Relaxed structures: Fm-3m K2SnCl6(110) on F-43m GaAs(110)

1 cell of K2SnCl6(110) on 3 of GaAs(110), with [1-10] along [1-1-2]; the film is strained by −1.0% and −1.0% in the plane and +0.9% along its normal. The learned potential PET-MAD placed the film on the substrate, for up to three pairs of terminations. DFT then relaxed up to 6 Å on each side of the interface, with the rest of the substrate held and the rest of the film rigid, and the same atoms of each slab alone.

The interface (36 As, 36 Cl, 36 Ga, 12 K and 6 Sn atoms), relaxed in r2SCAN+rVV10:
126
Lattice="3.9949 5.6497 0 -7.9899 5.6497 0 0 0 60.48" pbc="T T F"
As -0.008 1.229 7.605
As -4.003 6.878 7.605
As -0.008 6.878 7.605
Ga -2.005 2.421 8.274
Ga -6 8.071 8.274
Ga -2.005 8.071 8.274
Ga -0.001 0.015 9.758
Ga -3.996 5.665 9.758
Ga -0.001 5.665 9.758
As -5.995 4.246 9.858
As -2 4.246 9.858
As 1.995 4.246 9.858
As -0.001 1.387 11.824
As -3.996 7.037 11.824
As -0.001 7.037 11.824
Ga -1.998 2.811 11.856
Ga -5.993 8.46 11.856
Ga -1.998 8.46 11.856
Ga 0 0 13.838
As -5.992 4.237 13.838
As -1.998 4.237 13.838
As 1.998 4.237 13.838
Ga -3.995 5.65 13.838
Ga 0 5.65 13.838
As 0 1.412 15.835
Ga -1.998 2.825 15.835
Ga 1.998 2.825 15.835
As -3.995 7.062 15.835
As 0 7.062 15.835
Ga -1.998 8.475 15.835
Ga 0 0 17.833
As -5.992 4.237 17.833
As -1.998 4.237 17.833
As 1.998 4.237 17.833
Ga -3.995 5.65 17.833
Ga 0 5.65 17.833
As 0 1.412 19.83
Ga -1.998 2.825 19.83
Ga 1.998 2.825 19.83
As -3.995 7.062 19.83
As 0 7.062 19.83
Ga -1.998 8.475 19.83
Ga 0 0 21.828
As -5.992 4.237 21.828
As -1.998 4.237 21.828
As 1.998 4.237 21.828
Ga -3.995 5.65 21.828
Ga 0 5.65 21.828
As 0 1.412 23.825
Ga -1.998 2.825 23.825
Ga 1.998 2.825 23.825
As -3.995 7.062 23.825
As 0 7.062 23.825
Ga -1.998 8.475 23.825
As 1.985 4.28 25.749
Ga -3.983 5.636 25.805
Ga -7.972 5.654 25.828
Ga -0.04 5.662 25.833
As -2.005 4.199 25.859
As -1.991 9.861 25.867
Ga -6.005 8.441 27.644
As -0.022 1.437 27.819
As -3.977 7.084 27.788
As 0.009 7.031 27.865
Ga -2.021 2.867 27.95
Ga -1.972 8.518 27.959
Ga -4.046 5.296 29.42
As 2.001 4.315 29.536
Ga -7.839 5.563 29.718
Ga -0.226 5.541 29.817
As -2.092 4.048 30.097
As -1.995 9.718 30.123
Cl -5.518 8.225 30.892
Cl -0.341 0.914 31.746
Cl -0.217 6.801 31.683
Sn 1.733 4.353 33.361
K -2.244 2.849 33.547
K -6.228 5.755 33.873
Cl -4.112 8.803 33.919
Cl 0.551 2.865 35.05
Cl -3.086 5.659 35.274
Cl 2.253 5.917 35.263
Cl -1.007 8.482 35.319
Cl -6.131 5.712 36.978
Sn -4.119 4.315 37.055
K -4.294 8.662 37.074
Cl -2.131 2.976 37.234
K -0.223 5.738 37.212
Cl -3.201 5.773 38.783
Cl -1.188 8.618 38.782
Cl 0.809 2.97 38.853
Cl 2.795 5.77 38.851
K -2.201 2.964 40.58
Sn 1.801 4.37 40.581
K -6.183 5.779 40.581
Cl -0.178 5.782 40.578
Cl -4.207 8.611 40.582
Cl 0.809 2.969 42.308
Cl 2.791 5.773 42.309
Cl -3.198 5.77 42.377
Cl -1.189 8.619 42.378
Cl -2.21 2.961 44.107
Sn -4.191 4.37 44.106
Cl -6.17 5.782 44.104
K -0.191 5.778 44.107
K -4.198 8.614 44.106
Cl -3.201 5.773 45.835
Cl -1.188 8.618 45.834
Cl 0.809 2.97 45.904
Cl 2.795 5.77 45.903
K -2.227 2.979 47.642
Sn 1.801 4.371 47.624
K -6.162 5.764 47.639
Cl -0.183 5.782 47.608
Cl -4.204 8.611 47.61
Cl 0.818 2.987 49.38
Cl -3.22 5.73 49.399
Cl 2.784 5.755 49.378
Cl -1.164 8.652 49.402
K -0.38 5.914 50.921
K -4.014 8.478 50.91
Cl -2.201 2.954 51.149
Cl -6.18 5.783 51.138
Sn -4.191 4.368 51.233
Cl -3.165 5.83 52.842
Cl -1.231 8.568 52.845

The strained slab of Fm-3m K2SnCl6(110) alone (36 Cl, 12 K and 6 Sn atoms), relaxed in r2SCAN+rVV10:
54
Lattice="3.9949 5.6497 0 -7.9899 5.6497 0 0 0 34.56" pbc="T T F"
Cl 0.767 2.91 6.794
Cl 2.847 5.838 6.795
Sn 1.811 4.371 8.392
Cl -0.178 5.783 8.507
Cl -4.191 8.607 8.496
K -1.991 2.817 8.717
K -6.374 5.925 8.712
Cl 0.843 3.004 10.23
Cl 2.782 5.734 10.231
Cl -3.197 5.762 10.246
Cl -1.172 8.636 10.245
Cl -2.196 2.965 12.011
Sn -4.182 4.373 11.992
Cl -6.168 5.78 12.012
K -0.156 5.761 11.975
K -4.215 8.631 11.969
Cl -3.19 5.774 13.719
Cl -1.178 8.62 13.717
Cl 0.82 2.971 13.788
Cl 2.805 5.771 13.787
K -2.19 2.966 15.516
Sn 1.812 4.372 15.516
K -6.173 5.78 15.517
Cl -0.167 5.784 15.514
Cl -4.197 8.612 15.517
Cl 0.82 2.97 17.243
Cl 2.802 5.774 17.244
Cl -3.187 5.771 17.312
Cl -1.178 8.621 17.314
Cl -2.199 2.962 19.043
Sn -4.181 4.372 19.042
Cl -6.159 5.784 19.039
K -0.18 5.78 19.042
K -4.187 8.615 19.041
Cl 0.82 2.971 20.839
Cl -3.19 5.774 20.77
Cl 2.805 5.771 20.838
Cl -1.178 8.62 20.769
Cl -0.172 5.783 22.543
Cl -4.193 8.613 22.545
K -2.216 2.98 22.578
Sn 1.811 4.372 22.559
K -6.151 5.766 22.574
Cl 0.829 2.989 24.315
Cl -3.21 5.731 24.335
Cl 2.795 5.756 24.314
Cl -1.154 8.653 24.337
K -4.004 8.48 25.846
K -0.37 5.915 25.857
Cl -2.19 2.956 26.084
Cl -6.169 5.784 26.073
Sn -4.18 4.37 26.169
Cl -3.154 5.831 27.777
Cl -1.221 8.57 27.78
